Relaxed structures from a DFT study of these cases:
- rutile TiO2 with 1 Al for Ti and 1 Ta for Ti in 8 formula units; lowest arrangement found, stress-free
- anatase TiO2 with 1 Al for Ti and 1 Ta for Ti in 8 formula units; lowest arrangement found, stress-free
- α-PbO2-type TiO2 with 1 Al for Ti and 1 Ta for Ti in 8 formula units; lowest arrangement found, stress-free
- brookite TiO2 with 1 Al for Ti and 1 Ta for Ti in 8 formula units; lowest arrangement found, stress-free

They can include metastable forms, forms that only their symmetry keeps from distorting, and reference structures, such as a clean host or a free molecule. Many lattices were held, and may come from another functional. Learned potentials proposed many of the starting structures, and made any amorphous part.

A crystal, started in the rutile structure (AlTaTi6O16), loosely relaxed in PBEsol with the lattice free:
{"group": "Cm", "cell": {"a": 13.458, "b": 6.484, "c": 6.508, "beta": 118.86}, "sites": [["Al", "2a", 0.1334, 0, 0.6403], ["O", "2a", 0.0094, 0.5, 0.2114], ["O", "2a", 0.012, 0, 0.3252], ["O", "2a", 0.0123, 0.5, 0.8199], ["O", "2a", 0.0135, 0, 0.7156], ["O", "2a", 0.2543, 0, 0.5645], ["O", "2a", 0.2563, 0, 0.9574], ["O", "2a", 0.2609, 0.5, 0.0716], ["O", "2a", 0.2613, 0.5, 0.4633], ["O", "4b", 0.1347, 0.1966, 0.1419], ["O", "4b", 0.1355, 0.3028, 0.6409], ["O", "4b", 0.3847, 0.1948, 0.3924], ["O", "4b", 0.3854, 0.3057, 0.8913], ["Ta", "2a", 0.3835, 0, 0.8764], ["Ti", "2a", 0.0122, 0.5, 0.5085], ["Ti", "2a", 0.0137, 0, 0.0353], ["Ti", "2a", 0.1446, 0.5, 0.1497], ["Ti", "2a", 0.2542, 0.5, 0.7683], ["Ti", "2a", 0.2613, 0, 0.2571], ["Ti", "2a", 0.3943, 0.5, 0.4173]]}

A crystal, started in the rutile structure (AlTaTi6O16), loosely relaxed in PBEsol with the lattice free:
{"group": "Cm", "cell": {"a": 13.463, "b": 6.494, "c": 6.498, "beta": 118.79}, "sites": [["Al", "2a", 0.3746, 0.5, 0.3761], ["O", "2a", 0.248, 0, 0.5538], ["O", "2a", 0.2484, 0, 0.9422], ["O", "2a", 0.2513, 0.5, 0.0602], ["O", "2a", 0.252, 0.5, 0.4477], ["O", "2a", 0.4963, 0.5, 0.3028], ["O", "2a", 0.4969, 0.5, 0.692], ["O", "2a", 0.498, 0, 0.8039], ["O", "2a", 0.4981, 0, 0.1953], ["O", "4b", 0.122, 0.1969, 0.1237], ["O", "4b", 0.1241, 0.305, 0.6258], ["O", "4b", 0.3733, 0.304, 0.8747], ["O", "4b", 0.3751, 0.2008, 0.3767], ["Ta", "2a", 0.2529, 0, 0.2461], ["Ti", "2a", 0.0046, 0.5, 0.5191], ["Ti", "2a", 0.1163, 0, 0.5989], ["Ti", "2a", 0.1302, 0.5, 0.1546], ["Ti", "2a", 0.2506, 0.5, 0.7719], ["Ti", "2a", 0.3779, 0, 0.8795], ["Ti", "2a", 0.4952, 0.5, 0.9791]]}

A crystal, started in the rutile structure (AlTaTi6O16), relaxed in PBEsol with the lattice free:
{"group": "Cm", "cell": {"a": 13.456, "b": 6.508, "c": 6.481, "beta": 118.76}, "sites": [["Al", "2a", 0.376, 0, 0.8742], ["O", "2a", 0.0029, 0, 0.6972], ["O", "2a", 0.0043, 0, 0.3079], ["O", "2a", 0.2516, 0.5, 0.0544], ["O", "2a", 0.2529, 0.5, 0.4453], ["O", "2a", 0.2548, 0, 0.9464], ["O", "2a", 0.2555, 0, 0.5611], ["O", "2a", 0.4975, 0, 0.7991], ["O", "2a", 0.4989, 0, 0.1894], ["O", "4b", 0.1258, 0.1979, 0.1229], ["O", "4b", 0.1276, 0.3047, 0.6247], ["O", "4b", 0.3767, 0.303, 0.8758], ["O", "4b", 0.3789, 0.1979, 0.3746], ["Ta", "2a", 0.2508, 0, 0.2561], ["Ti", "2a", 0.007, 0.5, 0.486], ["Ti", "2a", 0.1186, 0.5, 0.0937], ["Ti", "2a", 0.1255, 0, 0.6365], ["Ti", "2a", 0.253, 0.5, 0.7378], ["Ti", "2a", 0.3738, 0.5, 0.3704], ["Ti", "2a", 0.4924, 0.5, 0.9995]]}

A crystal, started in the rutile structure (AlTaTi6O16), relaxed in r2SCAN+rVV10 with the lattice free:
{"group": "Cm", "cell": {"a": 13.474, "b": 6.495, "c": 6.461, "beta": 118.63}, "sites": [["Al", "2a", 0.3761, 0, 0.8739], ["O", "2a", 0.0032, 0, 0.6972], ["O", "2a", 0.004, 0, 0.307], ["O", "2a", 0.2513, 0.5, 0.0536], ["O", "2a", 0.2525, 0.5, 0.4451], ["O", "2a", 0.2553, 0, 0.9464], ["O", "2a", 0.2559, 0, 0.5613], ["O", "2a", 0.4973, 0, 0.7992], ["O", "2a", 0.4982, 0, 0.1887], ["O", "4b", 0.1259, 0.1977, 0.1231], ["O", "4b", 0.1275, 0.3045, 0.6244], ["O", "4b", 0.3767, 0.3023, 0.8753], ["O", "4b", 0.3787, 0.1981, 0.3747], ["Ta", "2a", 0.2511, 0, 0.2542], ["Ti", "2a", 0.0072, 0.5, 0.4887], ["Ti", "2a", 0.1182, 0.5, 0.0965], ["Ti", "2a", 0.1259, 0, 0.633], ["Ti", "2a", 0.2537, 0.5, 0.7417], ["Ti", "2a", 0.3738, 0.5, 0.3718], ["Ti", "2a", 0.4927, 0.5, 0.9975]]}

A crystal, started in the rutile structure (AlTaTi6O16), relaxed in LDA with the lattice free:
{"group": "Cm", "cell": {"a": 13.353, "b": 6.455, "c": 6.417, "beta": 118.68}, "sites": [["Al", "2a", 0.3763, 0, 0.8737], ["O", "2a", 0.0031, 0, 0.6973], ["O", "2a", 0.0041, 0, 0.3067], ["O", "2a", 0.2515, 0.5, 0.0538], ["O", "2a", 0.2518, 0.5, 0.4443], ["O", "2a", 0.2552, 0, 0.9462], ["O", "2a", 0.2553, 0, 0.5604], ["O", "2a", 0.4976, 0, 0.7983], ["O", "2a", 0.4989, 0, 0.1901], ["O", "4b", 0.1252, 0.1981, 0.1222], ["O", "4b", 0.1278, 0.3041, 0.6252], ["O", "4b", 0.3765, 0.3022, 0.8749], ["O", "4b", 0.3793, 0.1986, 0.3757], ["Ta", "2a", 0.251, 0, 0.2517], ["Ti", "2a", 0.0074, 0.5, 0.4919], ["Ti", "2a", 0.1186, 0.5, 0.0996], ["Ti", "2a", 0.1254, 0, 0.6289], ["Ti", "2a", 0.2534, 0.5, 0.7438], ["Ti", "2a", 0.3737, 0.5, 0.373], ["Ti", "2a", 0.4928, 0.5, 0.9957]]}

A crystal, started in the rutile structure (AlTaTi6O16), loosely relaxed in PBEsol with the lattice free:
{"group": "Imm2", "cell": {"a": 6.49, "b": 11.785, "c": 6.496}, "sites": [["Al", "2a", 0, 0, 0.9974], ["O", "4c", 0.1951, 0, 0.4976], ["O", "4c", 0.1968, 0.5, 0.4967], ["O", "4d", 0, 0.1214, 0.1922], ["O", "4d", 0, 0.1216, 0.8027], ["O", "4d", 0, 0.3728, 0.1941], ["O", "4d", 0, 0.3728, 0.7993], ["O", "8e", 0.1957, 0.2493, 0.4973], ["Ta", "2b", 0, 0.5, 0.9947], ["Ti", "4d", 0, 0.129, 0.501], ["Ti", "4d", 0, 0.2384, 0.0011], ["Ti", "4d", 0, 0.3782, 0.4971]]}

A crystal, started in the columbite structure (1 Al, 16 O, 1 Ta and 6 Ti atoms), loosely relaxed in PBEsol with the lattice free:
24
Lattice="0.0133 0.0028 4.8875 4.5427 5.4872 0.0154 -4.5391 5.4842 -0.0092" pbc="T T T"
O -1.249 2.12 0.388
O -1.033 4.844 0.387
O 3.5 4.827 0.444
O -1.216 7.601 0.411
Ta 0.003 0.947 1.238
Al 2.283 3.602 1.239
Ti -2.23 3.74 1.227
Ti 0.035 6.373 1.237
O 1.065 4.825 2.036
O 1.266 2.137 2.065
O -3.496 4.846 2.062
O 1.24 7.584 2.05
O -1.213 3.389 2.821
O -1.009 6.142 2.843
O -1.232 8.887 2.82
O 3.498 6.132 2.895
Ti 0.129 4.495 3.633
Ti -2.166 7.298 3.706
Ti 2.205 7.343 3.655
Ti -0.075 9.964 3.72
O 1.276 3.408 4.54
O -3.475 6.134 4.481
O 1.058 6.136 4.488
O 1.247 8.879 4.504

A crystal, started in the columbite structure (AlTaTi6O16), loosely relaxed in PBEsol with the lattice free:
{"group": "C2", "cell": {"a": 9.082, "b": 10.967, "c": 4.884, "beta": 90.11}, "sites": [["Al", "2b", 0, 0.5805, 0.5], ["O", "4c", 0.1111, 0.5611, 0.8256], ["O", "4c", 0.1134, 0.9425, 0.3323], ["O", "4c", 0.1149, 0.0605, 0.8301], ["O", "4c", 0.1156, 0.4446, 0.3339], ["O", "4c", 0.1339, 0.6911, 0.3369], ["O", "4c", 0.1342, 0.8104, 0.8359], ["O", "4c", 0.1352, 0.1932, 0.3239], ["O", "4c", 0.1396, 0.3083, 0.8268], ["Ta", "2a", 0, 0.4123, 0], ["Ti", "2a", 0, 0.9205, 0], ["Ti", "2b", 0, 0.0936, 0.5], ["Ti", "4c", 0.2383, 0.8324, 0.5051], ["Ti", "4c", 0.2409, 0.6615, 0.01]]}

A crystal, started in the columbite structure (AlTaTi6O16), loosely relaxed in PBEsol with the lattice free:
{"group": "C2", "cell": {"a": 9.101, "b": 10.972, "c": 4.883, "beta": 90.19}, "sites": [["Al", "2a", 0, 0.9221, 0], ["O", "4c", 0.111, 0.9394, 0.3257], ["O", "4c", 0.1133, 0.5578, 0.8318], ["O", "4c", 0.1143, 0.057, 0.8317], ["O", "4c", 0.1162, 0.4415, 0.3331], ["O", "4c", 0.1336, 0.8101, 0.8366], ["O", "4c", 0.135, 0.6906, 0.3332], ["O", "4c", 0.1366, 0.1897, 0.3266], ["O", "4c", 0.1376, 0.3055, 0.8249], ["Ta", "2a", 0, 0.4089, 0], ["Ti", "2b", 0, 0.0867, 0.5], ["Ti", "2b", 0, 0.5889, 0.5], ["Ti", "4c", 0.2316, 0.8371, 0.5133], ["Ti", "4c", 0.248, 0.1633, 0.0004]]}

A crystal, started in the columbite structure (AlTaTi6O16), loosely relaxed in PBEsol with the lattice free:
{"group": "C2", "cell": {"a": 9.099, "b": 10.977, "c": 4.887, "beta": 90.29}, "sites": [["Al", "2a", 0, 0.0797, 0], ["O", "4c", 0.1116, 0.0612, 0.3248], ["O", "4c", 0.1136, 0.9435, 0.8325], ["O", "4c", 0.1139, 0.5594, 0.3311], ["O", "4c", 0.1163, 0.4425, 0.8348], ["O", "4c", 0.1345, 0.1902, 0.8308], ["O", "4c", 0.1349, 0.6928, 0.8306], ["O", "4c", 0.1361, 0.8107, 0.3326], ["O", "4c", 0.1378, 0.308, 0.3287], ["Ta", "2b", 0, 0.4149, 0.5], ["Ti", "2a", 0, 0.5942, 0], ["Ti", "2b", 0, 0.9158, 0.5], ["Ti", "4c", 0.2367, 0.161, 0.5098], ["Ti", "4c", 0.2415, 0.8331, 0.0046]]}

A crystal, started in the columbite structure (1 Al, 16 O, 1 Ta and 6 Ti atoms), relaxed in PBEsol with the lattice free:
24
Lattice="-0.0089 -0.0037 4.8801 4.5575 5.4957 -0.0124 -4.5358 5.4778 0.0041" pbc="T T T"
O -1.238 2.106 0.509
O -1.041 4.866 0.465
O 3.502 4.894 0.481
O -1.221 7.62 0.478
Al -0.049 0.867 1.322
Ti -2.25 3.686 1.295
Ti 2.282 3.767 1.287
Ti 0.086 6.493 1.271
O 1.183 2.108 2.098
O 1.038 4.874 2.121
O 1.236 7.618 2.134
O -3.511 4.878 2.154
O -1.237 3.416 2.933
O -1.023 6.137 2.906
O 3.524 6.173 2.898
O -1.252 8.889 2.919
Ti -0.027 4.574 3.741
Ta -2.357 7.261 3.707
Ti 0.025 10.026 3.721
Ti 2.383 7.285 3.778
O 1.228 3.417 4.556
O -3.557 6.14 4.639
O 1.044 6.157 4.562
O 1.24 8.918 4.57

A crystal, started in the columbite structure (1 Al, 16 O, 1 Ta and 6 Ti atoms), loosely relaxed in r2SCAN+rVV10 with the lattice free:
24
Lattice="-0.01 -0.0035 4.881 4.5513 5.4936 -0.0132 -4.5301 5.476 0.0054" pbc="T T T"
O -1.227 2.104 0.508
O -1.044 4.87 0.463
O 3.497 4.898 0.483
O -1.219 7.621 0.475
Al -0.049 0.868 1.322
Ti -2.25 3.689 1.297
Ti 2.28 3.767 1.286
Ti 0.085 6.494 1.273
O 1.174 2.105 2.1
O 1.039 4.876 2.122
O 1.231 7.621 2.136
O -3.505 4.884 2.156
O -1.232 3.411 2.934
O -1.027 6.134 2.904
O 3.519 6.166 2.891
O -1.249 8.881 2.918
Ti -0.027 4.572 3.742
Ta -2.36 7.254 3.708
Ti 0.022 10.023 3.723
Ti 2.383 7.28 3.78
O 1.222 3.411 4.556
O -3.553 6.136 4.647
O 1.045 6.151 4.564
O 1.234 8.909 4.573

A crystal, started in the columbite structure (1 Al, 16 O, 1 Ta and 6 Ti atoms), loosely relaxed in LDA with the lattice free:
24
Lattice="-0.0116 -0.0037 4.8447 4.5221 5.4412 -0.0149 -4.5046 5.4267 0.0066" pbc="T T T"
O -1.228 2.09 0.511
O -1.034 4.828 0.461
O 3.474 4.846 0.475
O -1.214 7.549 0.474
Al -0.053 0.858 1.314
Ti -2.239 3.651 1.29
Ti 2.258 3.723 1.277
Ti 0.081 6.425 1.259
O 1.17 2.094 2.074
O -3.484 4.841 2.145
O 1.029 4.829 2.103
O 1.225 7.549 2.12
O -1.23 3.381 2.913
O -1.013 6.075 2.878
O 3.496 6.11 2.877
O -1.249 8.8 2.898
Ti -0.026 4.533 3.716
Ta -2.344 7.183 3.68
Ti 2.358 7.222 3.748
Ti 0.012 9.933 3.698
O 1.215 3.379 4.521
O 1.034 6.094 4.524
O 1.228 8.827 4.535
O -3.541 6.078 4.613

A crystal, started in the brookite structure (1 Al, 16 O, 1 Ta and 6 Ti atoms), loosely relaxed in PBEsol with the lattice free:
24
Lattice="0.0087 0.0006 5.1364 -0.0026 5.434 0.0006 -9.1635 0.0044 -0.0156" pbc="T T T"
O -7.011 2.125 0.129
O -6.649 4.846 0.243
Ti -1.196 4.872 0.694
Ti -3.464 2.117 0.771
O -9.029 0.776 0.907
O -4.646 3.558 0.946
O -4.47 0.811 1.619
O -0.072 3.515 1.622
Ta -7.896 2.167 1.859
Al -5.706 4.86 1.887
O -2.444 2.107 2.392
O -2.07 4.827 2.392
O -6.978 0.591 2.743
O -6.638 3.373 2.719
Ti -3.354 0.53 3.272
Ti -1.175 3.221 3.325
O -9.04 1.879 3.5
O -4.653 4.65 3.478
O -4.447 1.932 4.194
O -0.043 4.584 4.19
Ti -7.874 0.416 4.439
Ti -5.631 3.318 4.443
O -2.439 0.585 4.951
O -2.07 3.304 4.959

A crystal, started in the brookite structure (1 Al, 16 O, 1 Ta and 6 Ti atoms), loosely relaxed in PBEsol with the lattice free:
24
Lattice="0.0087 0.0118 5.1309 -0.0117 5.4328 0.0126 -9.163 0.0197 -0.0157" pbc="T T T"
O -6.71 4.853 0.144
O -7.051 2.135 0.186
Al -3.383 2.169 0.677
Ti -1.238 4.879 0.697
O -9.08 0.828 0.927
O -4.654 3.54 0.929
O -4.459 0.895 1.598
O -0.105 3.537 1.625
Ti -8.047 2.213 1.836
Ta -5.723 4.916 1.823
O -2.478 2.153 2.342
O -2.108 4.863 2.4
O -7.07 0.618 2.73
O -6.683 3.328 2.748
Ti -3.333 0.605 3.289
Ti -1.272 3.234 3.281
O -9.086 1.945 3.499
O -4.648 4.672 3.508
O -4.45 1.938 4.207
O -0.119 4.645 4.192
Ti -8.047 0.57 4.401
Ti -5.737 3.199 4.424
O -2.452 0.674 4.969
O -2.141 3.347 4.952

A crystal, started in the brookite structure (1 Al, 16 O, 1 Ta and 6 Ti atoms), loosely relaxed in PBEsol with the lattice free:
24
Lattice="0.007 0.0125 5.1302 0.0049 5.4348 0.0133 -9.1707 -0.0082 -0.0124" pbc="T T T"
O -7.034 2.112 0.14
O -6.681 4.824 0.186
Al -3.387 2.146 0.674
Ti -1.265 4.888 0.682
O -9.074 0.775 0.905
O -4.637 3.54 0.942
O -4.468 0.862 1.602
O -0.107 3.536 1.626
Ta -7.96 2.172 1.848
Ti -5.62 4.886 1.797
O -2.477 2.144 2.327
O -2.097 4.857 2.396
O -7.06 0.578 2.732
O -6.659 3.318 2.748
Ti -3.388 0.598 3.254
Ti -1.288 3.213 3.282
O -9.097 1.883 3.502
O -4.645 4.67 3.497
O -4.439 1.949 4.207
O -0.1 4.601 4.189
Ti -8.004 0.435 4.399
Ti -5.674 3.274 4.429
O -2.458 0.664 4.96
O -2.142 3.339 4.95

A crystal, started in the brookite structure (1 Al, 16 O, 1 Ta and 6 Ti atoms), loosely relaxed in PBEsol with the lattice free:
24
Lattice="-0.0078 -0.0037 5.13 -0.0065 5.4365 -0.004 -9.1687 0.0109 0.014" pbc="T T T"
O -7.055 2.114 0.186
O -6.739 4.87 0.198
Ta -1.212 4.917 0.711
Ti -3.474 2.237 0.76
O -9.031 0.826 0.928
O -4.705 3.58 0.967
O -4.531 0.857 1.633
O -0.093 3.503 1.657
Ti -7.929 2.164 1.881
Ti -5.875 4.967 1.864
O -2.488 2.158 2.382
O -2.136 4.881 2.417
O -7.079 0.622 2.806
O -6.706 3.346 2.754
Ti -3.488 0.587 3.274
Ti -1.093 3.201 3.314
O -9.069 1.869 3.543
O -4.713 4.682 3.525
O -4.515 1.967 4.203
O -0.089 4.614 4.188
Al -7.976 0.588 4.46
Ti -5.817 3.307 4.457
O -2.514 0.63 4.969
O -2.124 3.325 4.963

A crystal, started in the brookite structure (1 Al, 16 O, 1 Ta and 6 Ti atoms), loosely relaxed in PBEsol with the lattice free:
24
Lattice="0.0065 0.0018 5.1293 0.0094 5.4358 0.0019 -9.1737 -0.0159 -0.0116" pbc="T T T"
O -7.07 2.107 0.145
O -6.686 4.833 0.21
Ti -3.562 2.123 0.724
Ti -1.159 4.976 0.684
O -9.078 0.801 0.923
O -4.715 3.536 0.934
O -4.529 0.787 1.599
O -0.08 3.522 1.607
Ti -7.916 2.163 1.836
Al -5.779 4.841 1.866
O -2.507 2.093 2.368
O -2.109 4.835 2.375
O -7.031 0.587 2.725
O -6.708 3.347 2.709
Ti -3.477 0.511 3.262
Ta -1.207 3.229 3.277
O -9.057 1.864 3.488
O -4.71 4.622 3.462
O -4.523 1.912 4.171
O -0.074 4.629 4.189
Ti -7.873 0.483 4.4
Ti -5.776 3.294 4.405
O -2.482 0.587 4.908
O -2.128 3.304 4.962

A crystal, started in the brookite structure (1 Al, 16 O, 1 Ta and 6 Ti atoms), relaxed in PBEsol with the lattice free:
24
Lattice="-0.0079 0.0111 5.1286 -0.0166 5.4354 0.0118 -9.1744 0.0279 0.0141" pbc="T T T"
O -7.058 2.077 0.189
O -6.774 4.845 0.177
Ti -3.365 2.22 0.743
Ti -1.201 4.914 0.719
O -9.071 0.826 0.93
O -4.706 3.537 0.939
O -4.503 0.844 1.619
O -0.099 3.525 1.629
Ti -8.085 2.17 1.872
Ta -5.879 4.946 1.875
O -2.491 2.144 2.387
O -2.122 4.864 2.389
O -6.706 3.308 2.748
O -7.109 0.608 2.824
Ti -3.373 0.552 3.288
Ti -1.098 3.324 3.34
O -9.084 1.928 3.53
O -4.69 4.645 3.52
O -4.502 1.919 4.188
O -0.113 4.649 4.191
Al -8.025 0.618 4.47
Ti -5.796 3.183 4.455
O -2.486 0.633 4.964
O -2.128 3.351 4.962

A crystal, started in the brookite structure (1 Al, 16 O, 1 Ta and 6 Ti atoms), loosely relaxed in r2SCAN+rVV10 with the lattice free:
24
Lattice="-0.0076 0.0129 5.1271 -0.0146 5.4336 0.0137 -9.1652 0.0245 0.0135" pbc="T T T"
O -7.05 2.064 0.187
O -6.774 4.839 0.179
Ti -3.361 2.222 0.742
Ti -1.191 4.915 0.719
O -9.06 0.828 0.924
O -4.699 3.541 0.938
O -4.505 0.849 1.621
O -0.091 3.528 1.634
Ti -8.072 2.162 1.871
Ta -5.872 4.946 1.872
O -2.482 2.136 2.387
O -2.122 4.856 2.389
O -6.701 3.309 2.746
O -7.101 0.607 2.828
Ti -3.367 0.549 3.289
Ti -1.095 3.319 3.34
O -9.076 1.918 3.532
O -4.684 4.64 3.518
O -4.5 1.916 4.19
O -0.105 4.648 4.194
Al -8.018 0.614 4.467
Ti -5.794 3.181 4.452
O -2.477 0.641 4.962
O -2.128 3.359 4.961

A crystal, started in the brookite structure (1 Al, 16 O, 1 Ta and 6 Ti atoms), loosely relaxed in LDA with the lattice free:
24
Lattice="-0.0091 0.0131 5.0878 -0.0153 5.39 0.0139 -9.1054 0.0256 0.0163" pbc="T T T"
O -7 2.053 0.194
O -6.728 4.798 0.169
Ti -3.339 2.199 0.734
Ti -1.187 4.867 0.714
O -9.002 0.818 0.929
O -4.669 3.508 0.936
O -4.466 0.842 1.607
O -0.099 3.498 1.616
Ti -8.02 2.147 1.859
Ta -5.833 4.905 1.859
O -2.468 2.127 2.376
O -2.109 4.822 2.374
O -6.658 3.278 2.728
O -7.059 0.606 2.804
Ti -3.343 0.55 3.265
Ti -1.096 3.293 3.31
O -9.017 1.911 3.511
O -4.657 4.606 3.5
O -4.465 1.905 4.156
O -0.115 4.615 4.158
Al -7.969 0.614 4.436
Ti -5.754 3.165 4.419
O -2.468 0.631 4.93
O -2.113 3.326 4.925
